Relaxed surfaces of CaY2O2 (I4/mmm)

Miller indices refer to the conventional cell with roughly a = 3.9 Å, c = 17.1 Å. A slab's termination, or an adsorbate's site, needn't be the most stable one. Unless it was free, the lattice is the bulk crystal's, which may come from another functional.

A (001) slab with Y2O2 beyond the crystal's formula (CaO4Y4), relaxed in r2SCAN+rVV10:
9
Lattice="3.8978 0 0 0 3.8978 0 0 0 26.0072" pbc="T T F"
Y 0 0 7.76
O 1.949 0 8.741
O 0 1.949 8.741
Y 1.949 1.949 9.886
Ca 0 0 13.004
Y 1.949 1.949 16.121
O 1.949 0 17.266
O 0 1.949 17.266
Y 0 0 18.248

A (001) slab with Ca beyond the crystal's formula (Ca3O4Y4), relaxed in r2SCAN+rVV10:
11
Lattice="3.8978 0 0 0 3.8978 0 0 0 32.4445" pbc="T T F"
Ca 0 0 7.845
Y 1.949 1.949 10.867
O 1.949 0 11.936
O 0 1.949 11.936
Y 0 0 13.003
Ca 1.949 1.949 16.222
Y 0 0 19.441
O 1.949 0 20.509
O 0 1.949 20.509
Y 1.949 1.949 21.577
Ca 0 0 24.6
